Relaxed crystal structures

TlNiTiTe3 (P21/m), relaxed in r2SCAN+rVV10:
{"group": "P2_1/m", "cell": {"a": 8.583, "b": 3.816, "c": 10.457, "beta": 113.73}, "sites": [["Tl", "2e", 0.001, 0.25, 0.1999], ["Ni", "2e", 0.4763, 0.25, 0.8941], ["Ti", "2e", 0.5389, 0.25, 0.3213], ["Te", "2e", 0.2253, 0.25, 0.6607], ["Te", "2e", 0.3164, 0.25, 0.0519], ["Te", "2e", 0.6682, 0.25, 0.6208]]}

Tl5Te3 (I4/mcm), relaxed in r2SCAN+rVV10:
{"group": "I4/mcm", "cell": {"a": 8.967, "c": 12.626}, "sites": [["Tl", "16l", 0.1477, 0.6477, 0.1589], ["Tl", "4c", 0, 0, 0], ["Te", "4a", 0, 0, 0.25], ["Te", "8h", 0.3414, 0.8414, 0]]}

Tl9Te7 (I4/m), relaxed in r2SCAN+rVV10:
{"group": "I4/m", "cell": {"a": 8.944, "c": 12.799}, "sites": [["Tl", "16i", 0.1478, 0.6446, 0.1585], ["Tl", "2b", 0, 0, 0.5], ["Te", "2a", 0, 0, 0], ["Te", "4e", 0, 0, 0.2366], ["Te", "8h", 0.3347, 0.8416, 0]]}

Tl9Te7 (C2/m), relaxed in r2SCAN+rVV10:
{"group": "C2/m", "cell": {"a": 12.353, "b": 12.787, "c": 8.792, "beta": 131.81}, "sites": [["Tl", "2a", 0, 0, 0], ["Tl", "8j", 0.1517, 0.1568, 0.7905], ["Tl", "8j", 0.1391, 0.3403, 0.4834], ["Te", "2b", 0, 0.5, 0], ["Te", "4g", 0, 0.2617, 0], ["Te", "4i", 0.1483, 0, 0.4738], ["Te", "4i", 0.3519, 0, 0.1755]]}

Tl2Ni2Te3 (I4/mmm), relaxed in r2SCAN+rVV10:
{"group": "I4/mmm", "cell": {"a": 3.812, "c": 24.759}, "sites": [["Tl", "4e", 0, 0, 0.4197], ["Ni", "4d", 0, 0.5, 0.25], ["Te", "2a", 0, 0, 0], ["Te", "4e", 0, 0, 0.1836]]}

Tl9Te7 (I4/m), relaxed in r2SCAN+rVV10:
{"group": "I4/m", "cell": {"a": 8.618, "c": 14.011}, "sites": [["Tl", "16i", 0.1462, 0.6486, 0.158], ["Tl", "2b", 0, 0, 0.5], ["Te", "2a", 0, 0, 0], ["Te", "4e", 0, 0, 0.2635], ["Te", "8h", 0.3197, 0.8465, 0]]}

Tl9Te7 (C2/m), relaxed in r2SCAN:
{"group": "C2/m", "cell": {"a": 12.463, "b": 12.994, "c": 8.901, "beta": 131.39}, "sites": [["Tl", "2a", 0, 0, 0], ["Tl", "8j", 0.1561, 0.1546, 0.7888], ["Tl", "8j", 0.133, 0.3418, 0.4699], ["Te", "2b", 0, 0.5, 0], ["Te", "4g", 0, 0.2646, 0], ["Te", "4i", 0.1482, 0, 0.471], ["Te", "4i", 0.3519, 0, 0.1726]]}
